Relaxed structures: amorphous SiO2/HfO2 with an oxide layer of 50% Ce and 50% La

Each slab has the added oxide between SiO2 below and HfO2 above. Learned potentials melted, quenched and relaxed it. DFT then relaxed only its middle, for up to 12 steps.

A slab (Ce4Hf24La4O110Si24), relaxed in r2SCAN:
166
Lattice="10.5 0 0 0 10.5 0 0 0 30" pbc="T T F"
O 1.498 8.148 5.45
O 4.139 8.991 5.579
O 9.318 9.075 5.551
O 6.758 9.815 5.819
O 3.448 6.298 5.869
Si 2.994 7.885 6.053
Si 0.307 8.926 6.241
O 0.81 10.486 6.344
Si 5.265 9.789 6.505
Si 8.231 9.89 6.478
O 5.073 0.924 6.68
O 8.931 0.849 6.869
O 4.364 3.748 6.91
O 0.397 2.699 7.122
Si 3.603 5.219 7.13
Si 0.012 1.104 7.232
Si 4.455 2.186 7.517
O 2.082 4.79 7.561
O 2.952 1.601 7.715
O 2.825 8.132 7.66
O 10.45 8.149 7.659
O 5.263 8.869 7.883
O 8.076 9.159 7.911
Si 1.056 3.74 8.23
O 4.382 6.175 8.238
O 8.307 6.559 8.33
Si 4.171 7.804 8.519
Si 9.045 8.014 8.489
O 0.596 0.721 8.73
O 5.297 2.321 8.916
Si 2.056 1.378 9.048
O 6.665 4.502 9.031
O 10.365 4.466 9.037
O 1.833 2.978 9.42
Si 7.533 5.789 9.578
O 1.38 6.788 9.642
Si 5.974 3.359 9.928
O 4.22 7.915 10.13
O 9.122 8.313 10.059
O 8.458 0.367 10.342
O 2.698 0.871 10.435
O 6.482 6.676 10.416
Si 9.835 4.203 10.56
O 6.552 9.189 10.642
O 8.598 5.225 10.681
O 9.415 2.675 10.835
Ce 2.54 6.015 10.752
Si 8.16 9.356 10.84
O 6.875 2.482 10.917
O 4.923 4.153 10.89
Si 5.645 7.917 11.085
Si 8.227 1.669 11.267
O 0.494 4.392 11.707
Si 2.808 1.225 12.071
O 3.971 2.346 12.423
O 8.532 9.093 12.376
Si 4.669 3.781 12.469
O 1.461 2.069 12.59
O 1.83 6.679 12.601
O 5.228 7.869 12.595
O 8.162 1.151 12.792
O 3.259 10.393 12.769
O 3.691 5.021 12.853
Si 0.715 3.431 13.075
O 5.923 3.822 13.451
Si 8.615 10.23 13.544
Si 2.47 5.723 13.721
O 9.866 3.188 13.914
O 1.575 4.399 14.071
O 10.043 10.308 14.196
La 4.667 9.505 14.359
O 7.441 9.798 14.61
Si 6.298 4.155 15.025
O 2.841 6.518 15.027
O 7.603 3.215 15.311
O 6.522 5.735 15.272
O 3.036 0.185 15.46
Si 9.254 3.23 15.451
O 10.008 7.229 15.515
O 5.677 0.817 15.851
La 7.816 7.635 15.873
O 5.074 3.762 16.012
La 0.762 10.368 16.108
O 9.475 1.778 16.163
O 9.707 4.428 16.389
Ce 3.851 1.782 16.545
Ce 7.611 0.702 16.63
Ce 0.801 6.247 16.649
La 4.427 6.222 16.701
O 5.669 8.414 16.734
O 1.942 2.183 17.039
O 1.951 8.409 16.958
O 8.999 9.492 16.992
O 2.386 4.974 17.318
O 7.387 2.334 18.505
O 7.533 7.647 18.564
O 3.91 10.235 18.617
O 4.028 2.558 18.704
Hf 1.927 3.509 18.734
O 4.516 5.117 18.696
O 0.275 7.561 18.665
O 3.921 7.624 18.698
O 0.485 10.153 18.726
O 7.254 10.222 18.688
O 0.205 2.413 18.776
O 0.254 4.913 18.771
O 7.426 4.883 18.764
Hf 2.185 8.797 18.914
Hf 5.642 8.802 18.855
Hf 9.194 8.856 19.008
Hf 9.101 3.611 19.078
Hf 5.771 3.624 19.18
Hf 3.885 0.979 20.246
Hf 0.406 1.002 20.256
Hf 7.358 0.974 20.294
O 2.147 2.088 20.318
Hf 0.405 6.238 20.29
Hf 3.927 6.228 20.27
Hf 7.447 6.288 20.253
O 2.138 7.354 20.403
O 5.721 7.375 20.376
O 5.688 2.117 20.55
O 9.036 2.138 20.52
O 2.247 4.816 20.544
O 9.156 7.38 20.543
O 9.132 10.097 20.643
O 9.146 4.822 20.73
O 2.203 10.096 20.692
O 5.629 10.061 20.664
O 5.735 4.825 20.799
O 0.425 0.717 22.378
O 3.91 0.71 22.372
O 7.43 0.712 22.377
O 0.426 5.966 22.373
O 3.926 5.962 22.376
O 7.408 5.965 22.378
O 0.42 3.443 22.575
O 3.919 3.433 22.559
O 7.415 3.439 22.565
O 0.425 8.689 22.565
O 3.923 8.685 22.567
O 7.426 8.689 22.575
Hf 2.173 4.556 22.856
Hf 5.665 4.559 22.86
Hf 9.167 4.554 22.858
Hf 2.174 9.807 22.858
Hf 5.673 9.8 22.857
Hf 9.177 9.808 22.864
Hf 0.421 1.971 23.962
Hf 3.917 1.97 23.954
Hf 7.418 1.973 23.956
Hf 0.425 7.223 23.956
Hf 3.922 7.219 23.96
Hf 7.421 7.218 23.962
O 2.169 0.679 24.334
O 5.668 0.678 24.32
O 9.175 0.68 24.335
O 2.174 5.929 24.327
O 5.667 5.927 24.338
O 9.17 5.929 24.324
O 2.174 3.121 24.384
O 5.665 3.119 24.384
O 9.163 3.12 24.384
O 2.172 8.371 24.386
O 5.672 8.369 24.387
O 9.177 8.369 24.387

A slab (Ce4Hf24La4O110Si24), relaxed in r2SCAN:
166
Lattice="10.5 0 0 0 10.5 0 0 0 30" pbc="T T F"
O 9.98 6.447 5.465
O 8.835 9.25 5.486
O 1.002 4.284 5.812
O 8.344 1.584 5.893
Si 9.176 7.733 6.104
O 3.7 4.014 6.229
O 8.813 4.104 6.207
O 4.013 0.08 6.267
O 2.123 1.965 6.332
Si 10.143 5.045 6.306
O 7.734 7.048 6.296
O 5.351 8.254 6.26
Si 8.335 0.041 6.415
O 6.27 3.27 6.477
Si 2.203 3.553 6.637
Si 7.845 2.907 6.728
O 1.362 9.98 6.691
O 5.545 5.747 6.847
O 6.756 10.362 6.754
Si 2.582 0.539 6.92
Si 5.262 9.753 6.883
Si 5.084 4.227 7.045
Si 6.294 7.138 6.977
O 10.095 8.07 7.401
O 9.394 0.018 7.67
Si 0.196 9.522 7.756
O 10.331 5.324 7.908
O 1.98 3.914 8.225
O 7.871 2.614 8.343
O 2.798 0.661 8.519
O 6.611 7.559 8.524
O 4.989 9.603 8.47
O 4.756 4.007 8.615
Si 0.583 4.335 8.955
O 10.26 2.956 9.128
O 0.914 9.46 9.205
Si 5.897 8.688 9.488
Si 2.017 0.04 9.75
Si 8.813 2.533 9.657
Si 4.551 3.547 10.13
O 6.963 9.711 10.105
O 8.788 1.053 10.251
O 4.114 2.025 10.423
O 0.66 4.992 10.431
O 1.177 1.183 10.571
O 5.14 7.979 10.739
O 3.219 10.095 10.746
O 3.473 4.562 10.762
O 9.335 9.016 10.809
O 8.459 3.542 10.897
O 5.945 3.768 10.895
Si 8.235 10.21 10.933
Si 3.938 0.858 11.546
O 0.691 7.304 11.552
Si 7.189 3.857 11.867
Si 0.656 5.71 11.891
Si 10.372 8.61 11.964
Si 1.246 0.997 12.169
O 5.308 0.561 12.284
Si 3.512 4.93 12.338
Si 5.038 7.68 12.339
O 0.835 9.885 12.386
O 8.056 10.484 12.507
O 4.551 6.158 12.588
O 2.773 1.219 12.653
O 7.265 5.265 12.656
O 2 5.355 12.715
O 9.958 5.329 12.938
O 0.281 1.803 13.149
O 6.45 7.883 13.132
O 3.853 8.549 13.072
O 7.208 2.83 13.151
O 4.055 3.756 13.26
O 9.597 8.335 13.366
Ce 8.147 6.757 13.934
Ce 6.645 0.671 13.958
Ce 9.413 3.294 14.17
Si 3.763 8.938 14.639
La 0.046 10.182 14.761
O 8.692 1.281 14.941
La 5.386 4.17 14.966
O 5.08 9.848 14.956
O 2.274 9.405 15.132
O 7.952 4.747 15.502
O 6.13 2.01 15.748
O 3.941 7.718 15.741
O 0.014 8.111 15.914
O 10.33 3.164 15.963
O 7.73 7.345 16.04
O 3.719 3.148 16.19
O 1.825 5.973 16.568
Hf 1.959 7.814 16.753
O 7.465 9.823 16.897
Ce 5.549 8.848 17.121
La 8.384 1.697 17.237
O 10.146 10.359 17.172
Hf 4.69 1.734 17.289
La 1.804 3.838 17.271
O 5.632 5.342 17.273
Hf 9.083 8.453 17.282
O 4.152 10.357 17.317
Hf 7.664 5.558 17.375
O 9.249 6.603 18.134
O 3.537 7.711 18.417
O 0.616 8.282 18.431
O 6.332 1.898 18.466
O 3.286 2.278 18.597
O 7.996 3.972 18.599
O 6.692 7.273 18.574
O 10.474 1.802 18.784
Hf 4.746 6.002 19.002
O 3.103 4.902 19.149
Hf 0.212 10.294 19.116
O 8.817 9.4 19.369
O 0.287 4.888 19.566
O 5.404 9.473 19.66
Hf 10.459 6.819 19.861
O 2.039 10.092 19.858
Hf 6.808 3.006 20.102
O 5.447 4.475 20.091
Hf 7.01 8.428 20.217
Hf 3.413 8.742 20.212
Hf 10.387 3.125 20.275
Hf 3.571 3.256 20.268
O 8.611 2.205 20.729
O 5.126 7.198 20.708
O 1.774 7.34 20.709
O 5.136 2.032 20.786
O 1.695 2.462 20.765
O 8.663 7.104 20.763
O 3.425 3.301 22.365
O 6.929 3.305 22.367
O 10.426 3.302 22.362
O 3.44 8.555 22.373
O 6.935 8.556 22.377
O 10.431 8.552 22.374
O 3.431 0.779 22.562
O 6.931 0.782 22.569
O 10.431 0.778 22.556
O 3.431 6.031 22.56
O 6.931 6.032 22.567
O 10.431 6.031 22.56
Hf 1.68 1.896 22.847
Hf 8.682 1.897 22.85
Hf 5.18 1.897 22.853
Hf 1.682 7.147 22.855
Hf 5.183 7.148 22.859
Hf 8.682 7.15 22.86
Hf 3.427 4.561 23.946
Hf 10.429 4.56 23.945
Hf 6.929 4.562 23.951
Hf 3.432 9.813 23.954
Hf 6.933 9.814 23.958
Hf 10.433 9.815 23.952
O 1.678 3.271 24.315
O 5.178 3.271 24.32
O 8.68 3.273 24.319
O 1.684 8.522 24.324
O 5.183 8.524 24.329
O 8.683 8.524 24.332
O 1.679 0.464 24.378
O 5.179 0.464 24.383
O 8.686 0.465 24.38
O 1.68 5.711 24.376
O 5.177 5.711 24.382
O 8.682 5.712 24.38

A slab (Ce4Hf24La4O110Si24), relaxed in r2SCAN:
166
Lattice="10.5 0 0 0 10.5 0 0 0 30" pbc="T T F"
O 6.786 10.088 5.438
O 9.535 0.22 5.643
O 4.285 0.281 5.631
O 1.712 0.873 5.566
O 4.627 8.132 5.697
O 4.343 5.45 5.944
O 7.779 2.079 5.997
O 3.583 2.873 5.989
O 2.183 6.984 6.012
Si 5.308 9.598 6.048
Si 8.001 0.454 6.175
Si 3.167 1.306 6.198
O 9.868 6.897 6.322
Si 0.483 0.132 6.377
Si 3.774 6.914 6.408
O 8.024 4.979 6.588
O 0.832 9.074 6.651
Si 4.42 4.039 6.772
Si 0.841 7.464 6.8
Si 7.532 3.424 6.921
O 5.934 3.531 6.979
Si 8.569 6.41 7.211
O 7.524 7.674 7.453
O 5.565 9.463 7.645
O 7.997 10.326 7.705
O 0.487 0.898 7.824
O 3.092 1.121 7.803
O 3.866 6.94 8.053
Si 7.041 9.083 8.207
O 8.294 2.97 8.272
O 3.903 4.361 8.286
O 1.005 6.893 8.324
O 9.058 6.115 8.722
Si 1.804 0.98 8.769
Si 3.947 5.738 9.159
Si 10.318 6.939 9.421
O 1.625 2.379 9.539
O 9.944 8.438 9.835
O 6.906 8.921 9.807
Si 8.326 3.051 9.854
O 5.395 5.705 9.886
O 2.096 10.329 9.931
O 7.836 1.586 10.291
O 9.801 3.442 10.318
O 2.878 5.803 10.38
O 7.457 4.289 10.467
O 4.403 9.254 10.728
Si 0.695 2.749 10.799
O 0.339 6.163 10.761
Si 5.948 4.644 10.976
Si 5.979 9.234 11.107
O 5.157 3.281 11.225
Si 3.216 10.261 11.179
Si 1.725 5.53 11.521
O 3.728 1.198 11.579
O 1.34 3.959 11.605
O 6.294 0.187 11.736
O 0.365 1.471 11.699
Ce 0.026 9.574 11.664
Si 7.621 1.135 11.837
O 6.324 8.125 12.249
O 8.684 0.007 12.338
O 6.181 5.499 12.335
La 8.879 5.787 12.336
O 2.398 9.592 12.421
Si 4.424 2.403 12.455
O 7.996 2.462 12.683
O 9.676 7.972 12.729
O 1.835 6.048 13.016
O 3.339 3.308 13.152
Si 6.003 6.85 13.29
O 5.529 1.895 13.521
O 0.47 10.282 13.841
Ce 9.818 2.115 13.957
O 7.405 6.774 14.113
O 4.683 6.991 14.106
Si 1.97 9.682 14.104
O 9.8 5.294 14.184
La 8.161 9.07 14.329
O 1.959 8.166 14.6
La 3.739 4.878 14.709
O 8.554 0.671 15.023
Hf 0.613 6.702 15.108
O 2.958 10.465 15.085
O 6.122 4.534 15.224
Hf 6.101 2.569 15.371
O 8.354 3.136 15.5
O 0.308 2.194 15.718
O 9.573 8.026 15.687
O 4.255 2.671 15.993
O 1.977 5.499 15.969
Ce 8.106 5.255 16.114
La 2.36 1.516 16.8
O 10.122 5.663 16.79
Hf 9.068 1.334 16.889
O 6.802 1.583 16.948
Ce 3.558 8.405 16.866
O 5.644 8.556 16.911
O 1.241 7.727 17.022
O 0.192 0.13 17.294
Hf 10.063 8.758 17.642
O 7.045 5.077 17.922
Hf 1.3 5.675 17.988
O 8.237 10.24 17.971
O 3.221 10.167 18.072
O 2.129 3.772 18.173
O 3.115 6.631 18.248
O 8.33 7.527 18.174
O 8.787 2.694 18.322
Hf 6.804 8.848 18.704
Hf 6.901 1.697 18.986
O 5.864 3.286 19.397
Si 6.5 4.777 19.415
O 0.102 7.957 19.389
O 4.952 8.371 19.439
O 5.838 0.136 19.491
O 10.329 5.184 19.495
O 5.435 5.789 19.97
Hf 9.121 6.917 20.035
Hf 3.9 10.143 20.038
O 0.603 2.444 20.081
Hf 2.333 3.286 20.077
Hf 9.416 3.352 20.123
Hf 3.806 6.859 20.144
O 3.134 1.507 20.374
O 7.852 4.981 20.42
O 7.72 8.357 20.5
O 8.043 1.84 20.597
O 2.554 5.221 20.582
O 2.744 8.604 20.625
O 3.944 3.362 22.239
O 9.195 3.358 22.235
O 3.945 6.861 22.237
O 9.194 6.857 22.236
O 3.944 10.359 22.238
O 9.193 10.356 22.236
O 1.416 3.358 22.434
O 6.666 3.357 22.433
O 1.416 6.86 22.433
O 6.665 6.857 22.431
O 1.416 10.36 22.433
O 6.665 10.358 22.431
Hf 2.528 1.609 22.722
Hf 7.778 1.608 22.718
Hf 2.529 5.111 22.722
Hf 7.779 5.108 22.718
Hf 2.53 8.61 22.721
Hf 7.778 8.608 22.718
Hf 5.193 3.358 23.823
Hf 10.441 3.357 23.822
Hf 5.192 6.857 23.822
Hf 10.441 6.857 23.821
Hf 5.192 10.357 23.823
Hf 10.443 10.357 23.822
O 1.087 1.607 24.245
O 3.895 1.611 24.196
O 6.337 1.607 24.244
O 9.144 1.61 24.193
O 1.085 5.108 24.244
O 3.895 5.114 24.197
O 6.337 5.107 24.244
O 9.145 5.109 24.194
O 1.087 8.608 24.245
O 3.895 8.611 24.197
O 6.338 8.607 24.241
O 9.145 8.608 24.193

A slab (Ce4Hf24La4O110Si24), relaxed in r2SCAN:
166
Lattice="10.5 0 0 0 10.5 0 0 0 29" pbc="T T F"
O 10.209 9.089 5.089
O 7.659 10.104 5.08
O 9.969 1.146 5.177
O 5.818 1.536 5.194
O 5.078 9.391 5.154
O 4.571 6.675 5.27
O 2.568 8.235 5.29
O 1.618 2.688 5.44
O 4.926 4.071 5.641
Si 9.177 10.267 5.61
Si 6.171 0 5.655
O 2.42 5.132 5.681
Si 4.148 8.184 5.744
O 7.561 3.459 5.829
Si 1.2 8.951 5.803
O 1.77 10.483 5.815
Si 0.911 1.338 5.946
Si 6.017 2.934 6.033
Si 4.015 5.354 6.058
Si 1.333 4.062 6.274
O 10.188 4.301 6.281
Si 8.727 3.839 6.918
O 0.701 8.116 7.108
O 9.097 10.41 7.25
O 6.209 0.022 7.285
O 4.386 8.223 7.366
O 0.667 1.459 7.545
O 5.759 2.565 7.604
O 4.184 5.686 7.667
O 1.819 3.884 7.796
O 8.077 5.046 7.779
O 8.884 2.545 7.891
Si 9.695 1.157 8.136
Si 5.887 1.155 8.395
Si 4.749 7.035 8.427
O 6.361 6.863 8.637
Si 0.97 7.788 8.642
O 1.154 6.185 8.929
O 4.497 0.827 9.14
Si 7.384 5.642 9.105
Si 1.57 4.608 9.224
O 2.258 8.586 9.172
O 7.116 1.195 9.422
O 10.242 8.479 9.54
O 9.889 0.667 9.649
O 3.01 4.394 9.956
O 8.579 6.38 9.96
O 4.355 7.459 9.97
O 6.653 4.635 10.099
O 0.461 3.887 10.202
Si 3.068 8.332 10.548
Si 9.815 9.763 10.484
Si 4.281 0.644 10.726
O 8.167 9.816 10.922
Si 7.304 0.744 10.974
O 3.539 9.78 11.096
O 3.336 1.864 11.243
Si 3.299 3.554 11.309
O 5.74 0.462 11.413
Si 9.296 6.112 11.403
O 8.982 4.55 11.774
O 2.383 7.617 11.767
O 0.266 9.859 11.772
O 7.854 1.899 11.895
Si 0.319 4.123 11.884
O 0.389 5.84 11.876
La 6.601 7.84 11.859
O 4.663 3.935 11.98
O 1.991 3.751 12.236
Ce 6.785 3.834 12.186
O 8.967 7.466 12.187
O 6.63 5.825 12.998
Ce 0.691 8.059 13.113
O 10.471 3.264 13.266
O 6.213 9.239 13.425
La 1.731 1.499 13.563
O 1.489 9.618 14.385
O 5.91 3.321 14.519
O 9.427 9.063 14.492
O 3.752 1.527 14.642
O 8.918 6.438 14.762
O 1.362 6.862 14.876
O 4.654 7.546 14.93
La 10.444 4.692 15.243
Si 5.13 2.155 15.311
Hf 5.749 9.306 15.277
La 6.32 5.59 15.373
Si 8.772 7.886 15.378
O 5.959 0.795 15.674
O 1.201 1.194 15.826
O 2.026 4.027 15.772
O 7.221 8.046 15.894
Hf 0.13 9.984 15.974
O 8.259 4.3 16.242
Ce 2.999 7.386 16.218
O 4.059 9.441 16.546
O 9.072 0.516 16.563
O 4.468 2.724 16.761
O 4.315 5.689 16.787
O 9.586 8.116 16.799
Ce 3.069 0.798 17.021
Hf 3.023 4.24 17.405
O 1.404 9.545 17.539
O 1.833 5.93 17.826
O 6.928 2.472 18.037
O 6.889 6.03 17.957
O 2.135 2.484 18.147
Hf 8.123 4.217 18.163
O 7.274 9.495 18.211
Hf 8.281 0.913 18.275
Hf 8.283 7.602 18.372
O 9.514 2.811 18.543
O 9.437 5.726 18.558
O 4.625 0.676 18.968
O 4.677 7.794 19.11
O 4.463 4.236 19.206
O 9.9 0.473 19.366
Hf 0.696 2.321 19.521
Hf 5.568 2.471 19.478
Hf 5.532 6.013 19.475
Hf 0.697 6.145 19.461
O 9.86 8.001 19.491
Hf 0.782 9.461 19.512
Hf 5.699 9.489 19.498
O 1.847 0.662 20.029
O 6.96 0.805 20.038
O 1.368 4.252 19.981
O 6.948 4.251 19.981
O 7.041 7.652 20.03
O 1.843 7.756 20.019
O 0.543 2.481 21.628
O 5.794 2.484 21.632
O 0.548 5.984 21.63
O 5.797 5.982 21.631
O 0.546 9.486 21.63
O 5.796 9.485 21.632
O 3.071 2.483 21.83
O 8.322 2.482 21.827
O 3.075 5.982 21.828
O 8.325 5.983 21.825
O 3.074 9.483 21.828
O 8.323 9.483 21.834
Hf 1.961 0.732 22.113
Hf 7.211 0.733 22.117
Hf 1.961 4.233 22.114
Hf 7.21 4.233 22.114
Hf 1.963 7.733 22.114
Hf 7.212 7.732 22.116
Hf 4.546 2.482 23.219
Hf 9.798 2.481 23.215
Hf 4.549 5.981 23.218
Hf 9.797 5.981 23.215
Hf 4.548 9.483 23.217
Hf 9.801 9.482 23.219
O 0.596 0.734 23.587
O 3.403 0.733 23.641
O 5.844 0.734 23.59
O 8.655 0.734 23.643
O 0.593 4.232 23.585
O 3.402 4.233 23.643
O 5.844 4.231 23.588
O 8.652 4.233 23.638
O 0.595 7.734 23.586
O 3.404 7.733 23.64
O 5.845 7.731 23.588
O 8.654 7.73 23.642

A slab (Ce4Hf24La4O110Si24), relaxed in r2SCAN:
166
Lattice="10.5 0 0 0 10.5 0 0 0 30" pbc="T T F"
O 7.376 3.233 5.172
O 6.539 0.26 5.58
Si 7.037 1.801 5.957
O 9.09 5.178 6.072
O 6.461 5.6 6.126
Si 7.638 4.477 6.213
O 8.537 1.467 6.484
O 10.352 9.984 6.541
O 4.227 7.091 6.585
O 6.605 8.215 6.644
O 5.668 2.308 6.697
O 0.634 2.072 6.765
O 10.481 7.232 6.8
Si 6.073 9.755 6.796
O 4.453 9.65 6.933
Si 5.798 6.813 6.955
Si 9.944 0.983 7.071
O 2.06 8.692 7.067
O 3.15 3.108 7.162
O 0.946 4.693 7.173
Si 10.15 5.696 7.197
Si 0.469 8.68 7.317
Si 3.575 8.362 7.403
Si 1.544 3.213 7.503
O 7.687 3.846 7.711
Si 4.573 2.698 7.822
O 6.627 10.364 8.212
O 5.784 6.479 8.562
O 9.738 0.863 8.672
O 5.279 3.87 8.737
O 9.519 5.755 8.69
O 4.537 1.378 8.778
O 0.088 8.867 8.899
O 3.736 7.984 8.992
O 1.504 2.949 9.09
Si 6.876 3.673 9.095
Si 5.978 0.838 9.344
O 6.969 2.121 9.594
Si 4.833 7.045 9.75
Si 10.397 10.271 9.66
O 7.55 4.739 10.133
O 1.309 0.412 10.161
Si 8.894 5.707 10.185
Si 1.491 2.053 10.444
O 5.888 8.027 10.5
O 8.637 7.251 10.688
O 5.804 0.132 10.788
O 4.177 6.095 10.826
O 9.477 9.899 10.944
O 9.912 5.054 11.257
O 0.149 2.278 11.366
O 2.775 2.267 11.363
Si 5.999 9.213 11.534
Si 8.87 8.512 11.676
O 7.444 9.085 12.243
O 4.785 8.988 12.613
O 9.926 8.328 12.864
Ce 10.146 3.821 12.969
Ce 0.285 0.489 13.069
La 4.393 6.197 13.079
O 4.554 3.9 13.272
Ce 3.442 2.322 13.463
O 6.551 6.129 13.511
O 2.656 10.424 13.498
O 9.155 2.085 13.667
O 1.281 2.465 13.811
Si 4.045 9.71 13.875
O 9.016 5.318 14.232
O 5.064 0.485 14.288
O 1.837 6.209 14.58
Si 7.505 5.772 14.735
O 10.228 10.354 14.805
La 10.281 7.433 14.982
O 4.022 8.608 15.039
O 7.844 7.183 15.539
O 4.152 5.372 15.561
Si 5.643 0.616 15.825
O 3.713 2.595 15.839
O 6.854 4.686 15.766
Si 2.632 5.795 15.932
La 8.816 1.523 15.953
O 6.921 10.105 15.996
O 6.289 2.042 16.256
Hf 5.152 3.866 16.426
O 10.36 3.035 16.742
O 1.895 4.522 16.651
O 4.492 0.164 16.851
O 9.557 8.692 16.904
O 9.957 5.79 16.961
O 2.731 6.958 17.035
Hf 7.504 8.453 17.048
Hf 3.788 8.602 17.088
O 1.835 9.499 17.05
Si 0.358 4.481 17.195
La 2.185 1.507 17.394
O 10.215 0.454 17.521
O 5.655 7.535 17.518
Si 0.36 9.274 17.806
O 4.996 4.538 18.392
O 0.488 7.705 18.646
O 7.939 7.31 18.747
O 0.488 4.632 18.84
O 7.528 9.785 18.782
O 4.216 9.428 18.925
O 7.951 1.953 18.953
O 3.977 2.101 19.046
O 7.88 4.858 19.026
Hf 6.249 6.082 19.039
Ce 5.807 0.751 19.151
Hf 9.622 6.205 19.166
O 0.649 9.93 19.338
O 1.012 2.039 19.402
Hf 9.717 0.965 19.517
Hf 4.4 3.611 20.334
O 5.964 7.493 20.443
Hf 7.798 3.412 20.471
O 2.634 7.3 20.476
Hf 7.78 8.695 20.526
Hf 0.709 3.595 20.575
Hf 1.013 8.445 20.619
O 6.012 2.357 20.651
O 9.537 7.566 20.744
Hf 4.131 8.541 20.675
O 9.514 2.413 20.929
O 2.587 4.326 20.92
O 5.97 4.888 20.856
O 9.6 4.928 20.957
O 6.015 10.027 20.989
O 9.205 10.174 21.001
O 2.545 9.833 21.116
O 0.765 3.621 22.667
O 4.259 3.622 22.666
O 7.762 3.626 22.661
O 0.76 8.872 22.664
O 4.268 8.873 22.662
O 7.759 8.874 22.664
O 7.763 0.902 22.849
O 0.761 0.897 22.864
O 4.265 0.897 22.858
O 0.765 6.147 22.86
O 4.262 6.149 22.856
O 7.762 6.15 22.857
Hf 6.011 5.034 23.147
Hf 9.512 5.035 23.147
Hf 2.512 10.284 23.147
Hf 6.014 10.282 23.147
Hf 9.51 10.284 23.148
Hf 2.513 5.032 23.152
Hf 4.264 2.367 24.249
Hf 7.762 2.368 24.243
Hf 0.762 7.618 24.247
Hf 4.264 7.618 24.247
Hf 7.761 7.619 24.248
Hf 0.762 2.37 24.252
O 2.512 3.66 24.626
O 6.011 3.659 24.617
O 9.511 3.662 24.619
O 2.513 8.911 24.616
O 6.012 8.91 24.623
O 9.507 8.911 24.62
O 2.514 1.219 24.675
O 6.017 1.217 24.672
O 9.507 1.22 24.674
O 2.514 6.471 24.675
O 6.011 6.468 24.674
O 9.512 6.47 24.673
